Relaxed structures from a DFT study of SiN(C(CH3)(NCH3))(CH3) adsorbed on Ru(10-15)

They can include metastable forms and reference structures, such as a clean host or a free molecule. Learned potentials proposed many of the starting structures, and made any amorphous part.

A slab (C4H9N2Ru80Si), relaxed in rev-vdW-DF2 with the first 40 atoms held:
96
Lattice="12.5651 0 0 -1.1695 10.7792 0 0 0 25" pbc="T T F"
Ru 6.883 0.747 6
Ru 6.591 3.442 6
Ru 6.299 6.136 6
Ru 6.006 8.831 6
Ru 0.308 0.034 6.134
Ru 0.016 2.728 6.134
Ru -0.276 5.423 6.134
Ru -0.569 8.118 6.134
Ru 4.544 1.856 6.803
Ru 4.252 4.551 6.803
Ru 3.96 7.246 6.803
Ru 3.667 9.941 6.803
Ru 10.535 1.143 6.937
Ru 10.242 3.838 6.937
Ru 9.95 6.533 6.937
Ru 9.657 9.227 6.937
Ru 2.498 0.271 7.607
Ru 2.205 2.966 7.607
Ru 1.913 5.661 7.607
Ru 1.621 8.355 7.607
Ru 8.196 2.252 7.741
Ru 7.903 4.947 7.741
Ru 7.611 7.642 7.741
Ru 7.318 10.337 7.741
Ru 0.159 1.381 8.411
Ru -0.134 4.075 8.411
Ru -0.426 6.77 8.411
Ru -0.718 9.465 8.411
Ru 6.149 0.667 8.544
Ru 5.857 3.362 8.544
Ru 5.564 6.057 8.544
Ru 5.272 8.752 8.544
Ru 10.385 2.49 9.214
Ru 10.092 5.185 9.214
Ru 9.8 7.88 9.214
Ru 9.508 10.574 9.214
Ru 3.81 1.777 9.348
Ru 3.518 4.471 9.348
Ru 3.225 7.166 9.348
Ru 2.933 9.861 9.348
Ru 8.346 0.905 10.007
Ru 8.038 3.588 10
Ru 7.751 6.293 10.012
Ru 7.45 9.002 9.999
Ru 1.764 0.194 10.112
Ru 1.478 2.884 10.106
Ru 1.179 5.584 10.124
Ru 0.888 8.276 10.12
Ru 6.002 2.013 10.804
Ru 5.716 4.716 10.799
Ru 5.421 7.401 10.801
Ru 5.12 10.104 10.802
Ru 11.963 1.303 10.942
Ru 11.676 3.992 10.942
Ru 11.389 6.693 10.941
Ru 11.104 9.366 10.95
Ru 3.923 0.425 11.646
Ru 3.637 3.119 11.649
Ru 3.336 5.821 11.646
Ru 9.624 2.401 11.738
Ru 9.338 5.052 11.727
Ru 9.042 7.858 11.7
Ru 3.048 8.506 11.656
Ru 8.749 10.496 11.73
Ru 1.566 1.539 12.324
Ru 1.309 4.214 12.32
Ru 0.977 6.928 12.343
Ru 0.737 9.645 12.319
Ru 7.553 0.823 12.476
Ru 7.243 3.5 12.48
Ru 6.972 6.213 12.546
Ru 6.659 8.917 12.477
Ru 11.904 2.656 13.092
Ru 11.615 5.32 13.102
Ru 11.017 10.76 13.086
Ru 5.312 1.937 13.237
Ru 5.023 4.634 13.229
Ru 4.732 7.333 13.233
Ru 11.285 8.045 13.191
Ru 4.434 10.027 13.236
Si 9.407 6.506 13.644
N 11.16 8.152 15.266
H 0.517 8.976 15.282
N 9.259 6.816 15.413
H 7.644 5.504 15.529
C 10.181 7.624 15.996
C -0.331 8.869 15.968
C 8.186 6.194 16.191
H -0.648 9.883 16.271
H 7.46 6.94 16.554
H 0.014 8.318 16.858
H 8.583 5.62 17.042
C 10.084 7.889 17.473
H 10.461 8.888 17.718
H 9.05 7.814 17.822
H 10.684 7.156 18.038

A slab (C4H9N2Ru80Si), relaxed in rev-vdW-DF2 with the first 40 atoms held:
96
Lattice="12.5651 0 0 -1.1695 10.7792 0 0 0 25" pbc="T T F"
Ru 6.883 0.747 6
Ru 6.591 3.442 6
Ru 6.299 6.136 6
Ru 6.006 8.831 6
Ru 0.308 0.034 6.134
Ru 0.016 2.728 6.134
Ru -0.276 5.423 6.134
Ru -0.569 8.118 6.134
Ru 4.544 1.856 6.803
Ru 4.252 4.551 6.803
Ru 3.96 7.246 6.803
Ru 3.667 9.941 6.803
Ru 10.535 1.143 6.937
Ru 10.242 3.838 6.937
Ru 9.95 6.533 6.937
Ru 9.657 9.227 6.937
Ru 2.498 0.271 7.607
Ru 2.205 2.966 7.607
Ru 1.913 5.661 7.607
Ru 1.621 8.355 7.607
Ru 8.196 2.252 7.741
Ru 7.903 4.947 7.741
Ru 7.611 7.642 7.741
Ru 7.318 10.337 7.741
Ru 0.159 1.381 8.411
Ru -0.134 4.075 8.411
Ru -0.426 6.77 8.411
Ru -0.718 9.465 8.411
Ru 6.149 0.667 8.544
Ru 5.857 3.362 8.544
Ru 5.564 6.057 8.544
Ru 5.272 8.752 8.544
Ru 10.385 2.49 9.214
Ru 10.092 5.185 9.214
Ru 9.8 7.88 9.214
Ru 9.508 10.574 9.214
Ru 3.81 1.777 9.348
Ru 3.518 4.471 9.348
Ru 3.225 7.166 9.348
Ru 2.933 9.861 9.348
Ru 8.343 0.899 10.01
Ru 8.036 3.592 9.995
Ru 7.752 6.293 10.008
Ru 7.435 9.013 10.02
Ru 1.766 0.194 10.108
Ru 1.477 2.885 10.111
Ru 1.18 5.58 10.12
Ru 0.89 8.278 10.125
Ru 6.005 2.016 10.805
Ru 5.705 4.704 10.806
Ru 5.427 7.41 10.811
Ru 5.123 10.108 10.776
Ru 11.967 1.298 10.93
Ru 11.68 4.005 10.943
Ru 11.101 9.376 10.939
Ru 11.388 6.688 10.957
Ru 3.919 0.436 11.647
Ru 3.33 5.816 11.65
Ru 3.05 8.489 11.632
Ru 9.621 2.407 11.739
Ru 3.638 3.123 11.654
Ru 9.346 5.046 11.709
Ru 9.051 7.861 11.673
Ru 8.753 10.505 11.747
Ru 1.566 1.537 12.323
Ru 1.297 4.22 12.331
Ru 0.985 6.921 12.347
Ru 0.719 9.63 12.33
Ru 7.564 0.827 12.467
Ru 7.247 3.481 12.474
Ru 6.987 6.187 12.524
Ru 6.717 8.89 12.693
Ru 11.887 2.638 13.087
Ru 11.608 5.338 13.136
Ru 11.323 8.056 13.117
Ru 11.018 10.752 13.085
Ru 5.311 1.949 13.23
Ru 4.996 4.613 13.234
Ru 4.349 10.071 13.192
Ru 4.716 7.315 13.257
Si 9.486 6.506 13.632
N 7.849 6.715 14.482
C 7.428 8.118 14.593
N 6.034 8.309 14.627
H 9.359 8.845 15.166
H 4.416 9.418 15.424
H 8.071 10.041 15.374
H 7.845 4.854 15.469
C 8.308 8.974 15.475
C 7.501 5.882 15.652
C 5.47 9.17 15.677
H 6.407 5.865 15.786
H 6.031 10.102 15.826
H 8.222 8.684 16.539
H 7.982 6.269 16.566
H 5.438 8.609 16.628

A slab (C4H9N2Ru80Si), relaxed in rev-vdW-DF2 with the first 40 atoms held:
96
Lattice="12.5651 0 0 -1.1695 10.7792 0 0 0 25" pbc="T T F"
Ru 6.883 0.747 6
Ru 6.591 3.442 6
Ru 6.299 6.136 6
Ru 6.006 8.831 6
Ru 0.308 0.034 6.134
Ru 0.016 2.728 6.134
Ru -0.276 5.423 6.134
Ru -0.569 8.118 6.134
Ru 4.544 1.856 6.803
Ru 4.252 4.551 6.803
Ru 3.96 7.246 6.803
Ru 3.667 9.941 6.803
Ru 10.535 1.143 6.937
Ru 10.242 3.838 6.937
Ru 9.95 6.533 6.937
Ru 9.657 9.227 6.937
Ru 2.498 0.271 7.607
Ru 2.205 2.966 7.607
Ru 1.913 5.661 7.607
Ru 1.621 8.355 7.607
Ru 8.196 2.252 7.741
Ru 7.903 4.947 7.741
Ru 7.611 7.642 7.741
Ru 7.318 10.337 7.741
Ru 0.159 1.381 8.411
Ru -0.134 4.075 8.411
Ru -0.426 6.77 8.411
Ru -0.718 9.465 8.411
Ru 6.149 0.667 8.544
Ru 5.857 3.362 8.544
Ru 5.564 6.057 8.544
Ru 5.272 8.752 8.544
Ru 10.385 2.49 9.214
Ru 10.092 5.185 9.214
Ru 9.8 7.88 9.214
Ru 9.508 10.574 9.214
Ru 3.81 1.777 9.348
Ru 3.518 4.471 9.348
Ru 3.225 7.166 9.348
Ru 2.933 9.861 9.348
Ru 8.346 0.906 10.007
Ru 8.037 3.586 9.996
Ru 7.745 6.292 10.008
Ru 7.446 9.005 9.997
Ru 1.767 0.194 10.113
Ru 1.475 2.884 10.108
Ru 1.183 5.583 10.127
Ru 0.887 8.274 10.121
Ru 6.002 2.009 10.803
Ru 5.717 4.719 10.807
Ru 5.42 7.4 10.805
Ru 5.124 10.105 10.804
Ru 11.965 1.295 10.939
Ru 11.102 9.377 10.941
Ru 11.684 4.002 10.951
Ru 11.389 6.69 10.956
Ru 3.922 0.427 11.649
Ru 3.344 5.818 11.648
Ru 9.626 2.406 11.734
Ru 3.637 3.119 11.652
Ru 9.349 5.049 11.687
Ru 9.04 7.863 11.674
Ru 3.047 8.502 11.66
Ru 8.748 10.499 11.732
Ru 1.573 1.531 12.323
Ru 1.294 4.223 12.33
Ru 1 6.915 12.344
Ru 0.729 9.642 12.32
Ru 7.556 0.824 12.478
Ru 7.246 3.496 12.477
Ru 6.66 8.923 12.473
Ru 6.998 6.214 12.584
Ru 11.906 2.631 13.095
Ru 11.604 5.311 13.14
Ru 11.024 10.76 13.089
Ru 5.313 1.936 13.238
Ru 5.023 4.629 13.236
Ru 4.735 7.335 13.24
Ru 11.262 8.023 13.175
Ru 4.431 10.028 13.236
Si 9.32 6.469 13.612
H 9.057 4.037 14.995
N 10.326 5.697 15.031
N 11.545 7.673 15.207
H -0.204 9.575 15.483
C 9.758 4.511 15.698
C 11.193 6.521 15.747
H 10.54 3.774 15.936
H 0.89 8.252 15.927
C -0.161 8.588 15.961
H 9.212 4.791 16.613
H -0.486 8.689 17.008
H 11.9 4.986 17.067
C 11.669 6.059 17.092
H 0.007 6.592 17.401
H 10.894 6.211 17.861

A slab (C4H9N2Ru80Si), relaxed in rev-vdW-DF2 with the first 40 atoms held:
96
Lattice="12.5651 0 0 -1.1695 10.7792 0 0 0 25" pbc="T T F"
Ru 6.883 0.747 6
Ru 6.591 3.442 6
Ru 6.299 6.136 6
Ru 6.006 8.831 6
Ru 0.308 0.034 6.134
Ru 0.016 2.728 6.134
Ru -0.276 5.423 6.134
Ru -0.569 8.118 6.134
Ru 4.544 1.856 6.803
Ru 4.252 4.551 6.803
Ru 3.96 7.246 6.803
Ru 3.667 9.941 6.803
Ru 10.535 1.143 6.937
Ru 10.242 3.838 6.937
Ru 9.95 6.533 6.937
Ru 9.657 9.227 6.937
Ru 2.498 0.271 7.607
Ru 2.205 2.966 7.607
Ru 1.913 5.661 7.607
Ru 1.621 8.355 7.607
Ru 8.196 2.252 7.741
Ru 7.903 4.947 7.741
Ru 7.611 7.642 7.741
Ru 7.318 10.337 7.741
Ru 0.159 1.381 8.411
Ru -0.134 4.075 8.411
Ru -0.426 6.77 8.411
Ru -0.718 9.465 8.411
Ru 6.149 0.667 8.544
Ru 5.857 3.362 8.544
Ru 5.564 6.057 8.544
Ru 5.272 8.752 8.544
Ru 10.385 2.49 9.214
Ru 10.092 5.185 9.214
Ru 9.8 7.88 9.214
Ru 9.508 10.574 9.214
Ru 3.81 1.777 9.348
Ru 3.518 4.471 9.348
Ru 3.225 7.166 9.348
Ru 2.933 9.861 9.348
Ru 8.337 0.904 10.008
Ru 8.019 3.623 10.02
Ru 7.758 6.288 10.01
Ru 7.451 8.982 9.995
Ru 1.765 0.191 10.12
Ru 1.475 2.888 10.125
Ru 1.182 5.584 10.108
Ru 0.892 8.275 10.111
Ru 6.012 2.02 10.811
Ru 5.708 4.718 10.776
Ru 5.42 7.406 10.805
Ru 5.12 10.094 10.806
Ru 11.686 3.986 10.939
Ru 11.383 6.688 10.93
Ru 11.095 9.394 10.943
Ru 11.973 1.298 10.957
Ru 3.914 0.426 11.649
Ru 3.634 3.1 11.631
Ru 3.335 5.826 11.647
Ru 9.636 2.471 11.673
Ru 9.338 5.115 11.746
Ru 9.037 7.796 11.739
Ru 3.053 8.513 11.654
Ru 8.761 10.435 11.709
Ru 1.57 1.531 12.347
Ru 1.304 4.241 12.33
Ru 0.981 6.926 12.322
Ru 0.712 9.609 12.331
Ru 7.572 0.798 12.524
Ru 6.98 6.216 12.468
Ru 6.662 8.871 12.474
Ru 7.301 3.5 12.693
Ru 11.908 2.667 13.117
Ru 11.603 5.362 13.085
Ru 11.303 8.027 13.087
Ru 11.024 10.727 13.136
Ru 4.934 4.681 13.192
Ru 4.726 7.338 13.23
Ru 4.411 10.003 13.234
Ru 5.3 1.925 13.256
Si 10.072 1.117 13.632
N 8.434 1.327 14.482
C 8.011 2.73 14.592
N 6.617 2.917 14.627
H 9.94 3.465 15.159
H 4.989 3.996 15.442
H 8.646 4.653 15.377
C 8.891 3.587 15.473
H 7.257 10.244 15.467
C 8.086 0.493 15.653
C 6.051 3.776 15.679
H 6.992 0.48 15.788
H 6.593 4.722 15.809
H 8.812 3.292 16.536
H 8.57 0.878 16.567
H 6.051 3.226 16.637

A slab (C4H9N2Ru80Si), relaxed in rev-vdW-DF2 with the first 40 atoms held:
96
Lattice="12.5651 0 0 -1.1695 10.7792 0 0 0 25" pbc="T T F"
Ru 6.883 0.747 6
Ru 6.591 3.442 6
Ru 6.299 6.136 6
Ru 6.006 8.831 6
Ru 0.308 0.034 6.134
Ru 0.016 2.728 6.134
Ru -0.276 5.423 6.134
Ru -0.569 8.118 6.134
Ru 4.544 1.856 6.803
Ru 4.252 4.551 6.803
Ru 3.96 7.246 6.803
Ru 3.667 9.941 6.803
Ru 10.535 1.143 6.937
Ru 10.242 3.838 6.937
Ru 9.95 6.533 6.937
Ru 9.657 9.227 6.937
Ru 2.498 0.271 7.607
Ru 2.205 2.966 7.607
Ru 1.913 5.661 7.607
Ru 1.621 8.355 7.607
Ru 8.196 2.252 7.741
Ru 7.903 4.947 7.741
Ru 7.611 7.642 7.741
Ru 7.318 10.337 7.741
Ru 0.159 1.381 8.411
Ru -0.134 4.075 8.411
Ru -0.426 6.77 8.411
Ru -0.718 9.465 8.411
Ru 6.149 0.667 8.544
Ru 5.857 3.362 8.544
Ru 5.564 6.057 8.544
Ru 5.272 8.752 8.544
Ru 10.385 2.49 9.214
Ru 10.092 5.185 9.214
Ru 9.8 7.88 9.214
Ru 9.508 10.574 9.214
Ru 3.81 1.777 9.348
Ru 3.518 4.471 9.348
Ru 3.225 7.166 9.348
Ru 2.933 9.861 9.348
Ru 8.34 0.907 10.001
Ru 8.038 3.604 10.003
Ru 7.761 6.296 10.008
Ru 7.456 8.971 10.01
Ru 1.765 0.188 10.123
Ru 1.476 2.886 10.12
Ru 1.181 5.581 10.112
Ru 0.89 8.268 10.114
Ru 6.002 2.023 10.792
Ru 5.71 4.714 10.802
Ru 5.427 7.407 10.803
Ru 5.128 10.106 10.782
Ru 11.677 3.981 10.942
Ru 11.379 6.687 10.935
Ru 11.091 9.388 10.94
Ru 11.972 1.297 10.951
Ru 3.909 0.423 11.642
Ru 3.032 8.503 11.634
Ru 9.62 2.446 11.737
Ru 3.635 3.117 11.662
Ru 9.329 5.099 11.742
Ru 3.341 5.809 11.653
Ru 9.039 7.789 11.743
Ru 8.765 10.443 11.701
Ru 1.575 1.534 12.343
Ru 1.298 4.237 12.327
Ru 0.975 6.92 12.327
Ru 0.719 9.602 12.326
Ru 7.553 0.855 12.549
Ru 7.252 3.547 12.472
Ru 6.979 6.209 12.472
Ru 6.659 8.945 12.555
Ru 11.888 2.647 13.123
Ru 11.593 5.35 13.088
Ru 11.303 8.034 13.088
Ru 11.042 10.729 13.107
Ru 5.268 1.951 13.245
Ru 5.019 4.641 13.228
Ru 4.684 7.273 13.223
Ru 4.413 9.968 13.213
Si 10.068 1.023 13.712
N 6.106 9.755 14.476
C 7.714 0.382 14.65
N 9.093 0.568 15.069
H 5.704 1.168 15.154
H 5.735 7.894 15.417
C 6.765 1.193 15.534
H 7.11 2.232 15.618
C 6.19 8.876 15.651
H 7.242 8.691 15.921
C 9.474 0.672 16.473
H 10.572 0.717 16.528
H 5.654 9.304 16.517
H 6.665 0.778 16.555
H 9.075 1.581 16.959
H 7.974 10.576 17.054
